Relaxed structures: CaPd3Ge

In CaPd3Ge, every Pd atom was replaced by Cu, Zn or Ag. Each began in the structure of CaPd3Ge, and the atoms and the lattice relaxed within its symmetry.

CaPd3Ge (P4mm), relaxed in PBEsol (our DFT code):
{"group": "P4mm", "cell": {"a": 4.054, "c": 5.52}, "sites": [["Ca", "1a", 0, 0, 0.9973], ["Ge", "1b", 0.5, 0.5, 0.7115], ["Pd", "1b", 0.5, 0.5, 0.1371], ["Pd", "2c", 0, 0.5, 0.4673]]}

CaPd3Ge (P4mm), relaxed in vdW-DF3-opt1 (Quantum ESPRESSO):
{"group": "P4mm", "cell": {"a": 4.056, "c": 5.56}, "sites": [["Ca", "1a", 0, 0, 0.9996], ["Ge", "1b", 0.5, 0.5, 0.7118], ["Pd", "1b", 0.5, 0.5, 0.1347], ["Pd", "2c", 0, 0.5, 0.4672]]}

CaPd3Ge (P4mm), relaxed in r2SCAN+D3(BJ)-ATM (our DFT code):
{"group": "P4mm", "cell": {"a": 4.074, "c": 5.521}, "sites": [["Ca", "1a", 0, 0, 0.9932], ["Ge", "1b", 0.5, 0.5, 0.7113], ["Pd", "1b", 0.5, 0.5, 0.1371], ["Pd", "2c", 0, 0.5, 0.4694]]}

CaPd3Ge (P4mm), relaxed in HSE06 (our DFT code):
{"group": "P4mm", "cell": {"a": 4.122, "c": 5.515}, "sites": [["Ca", "1a", 0, 0, 0.0016], ["Ge", "1b", 0.5, 0.5, 0.7045], ["Pd", "1b", 0.5, 0.5, 0.1327], ["Pd", "2c", 0, 0.5, 0.4709]]}

CaCu3Ge (P4mm), unstable to distortion according to a learned potential, relaxed in PBEsol (our DFT code):
{"group": "P4mm", "cell": {"a": 4.137, "c": 4.845}, "sites": [["Ca", "1a", 0, 0, 0.96], ["Cu", "1b", 0.5, 0.5, 0.1909], ["Cu", "2c", 0, 0.5, 0.4588], ["Ge", "1b", 0.5, 0.5, 0.712]]}

CaCu3Ge (P4mm), unstable to distortion according to a learned potential, relaxed in HSE06 (our DFT code):
{"group": "P4mm", "cell": {"a": 4.288, "c": 4.808}, "sites": [["Ca", "1a", 0, 0, 0.9548], ["Cu", "1b", 0.5, 0.5, 0.192], ["Cu", "2c", 0, 0.5, 0.4652], ["Ge", "1b", 0.5, 0.5, 0.7033]]}

CaZn3Ge (P4mm), relaxed in PBEsol (our DFT code):
{"group": "P4mm", "cell": {"a": 4.056, "c": 5.519}, "sites": [["Ca", "1a", 0, 0, 0.9517], ["Ge", "1b", 0.5, 0.5, 0.736], ["Zn", "1b", 0.5, 0.5, 0.1828], ["Zn", "2c", 0, 0.5, 0.455]]}

CaZn3Ge (P4mm), relaxed in HSE06 (our DFT code):
{"group": "P4mm", "cell": {"a": 4.12, "c": 5.67}, "sites": [["Ca", "1a", 0, 0, 0.9499], ["Ge", "1b", 0.5, 0.5, 0.7349], ["Zn", "1b", 0.5, 0.5, 0.1796], ["Zn", "2c", 0, 0.5, 0.458]]}

CaAg3Ge (P4mm), relaxed in PBEsol (our DFT code):
{"group": "P4mm", "cell": {"a": 4.185, "c": 5.823}, "sites": [["Ag", "1b", 0.5, 0.5, 0.1614], ["Ag", "2c", 0, 0.5, 0.4709], ["Ca", "1a", 0, 0, 0.9433], ["Ge", "1b", 0.5, 0.5, 0.7339]]}

CaAg3Ge (P4mm), relaxed in vdW-DF3-opt1 (Quantum ESPRESSO):
{"group": "P4mm", "cell": {"a": 4.163, "c": 5.919}, "sites": [["Ag", "1b", 0.5, 0.5, 0.1597], ["Ag", "2c", 0, 0.5, 0.4705], ["Ca", "1a", 0, 0, 0.9427], ["Ge", "1b", 0.5, 0.5, 0.737]]}

CaAg3Ge (P4mm), relaxed in r2SCAN+D3(BJ)-ATM (our DFT code):
{"group": "P4mm", "cell": {"a": 4.209, "c": 5.855}, "sites": [["Ag", "1b", 0.5, 0.5, 0.1633], ["Ag", "2c", 0, 0.5, 0.4712], ["Ca", "1a", 0, 0, 0.9388], ["Ge", "1b", 0.5, 0.5, 0.736]]}

CaAg3Ge (P4mm), relaxed in HSE06 (our DFT code):
{"group": "P4mm", "cell": {"a": 4.298, "c": 5.861}, "sites": [["Ag", "1b", 0.5, 0.5, 0.1649], ["Ag", "2c", 0, 0.5, 0.4751], ["Ca", "1a", 0, 0, 0.9336], ["Ge", "1b", 0.5, 0.5, 0.7318]]}

CaAg3Ge (P4mm), held on the lattice of CaPd3Ge, relaxed in r2SCAN (our DFT code):
{"group": "P4mm", "cell": {"a": 4.096, "c": 5.528}, "sites": [["Ag", "1b", 0.5, 0.5, 0.1622], ["Ag", "2c", 0, 0.5, 0.4695], ["Ca", "1a", 0, 0, 0.9455], ["Ge", "1b", 0.5, 0.5, 0.7338]]}

CaAg3Ge (P4mm), held on the lattice of CaPd3Ge, relaxed in PBEsol (our DFT code):
{"group": "P4mm", "cell": {"a": 4.054, "c": 5.52}, "sites": [["Ag", "1b", 0.5, 0.5, 0.1602], ["Ag", "2c", 0, 0.5, 0.4692], ["Ca", "1a", 0, 0, 0.9483], ["Ge", "1b", 0.5, 0.5, 0.7336]]}

CaAg3Ge (P4mm), held on the lattice of CaPd3Ge, relaxed in HSE06 (our DFT code):
{"group": "P4mm", "cell": {"a": 4.121, "c": 5.516}, "sites": [["Ag", "1b", 0.5, 0.5, 0.1623], ["Ag", "2c", 0, 0.5, 0.4711], ["Ca", "1a", 0, 0, 0.9446], ["Ge", "1b", 0.5, 0.5, 0.7313]]}
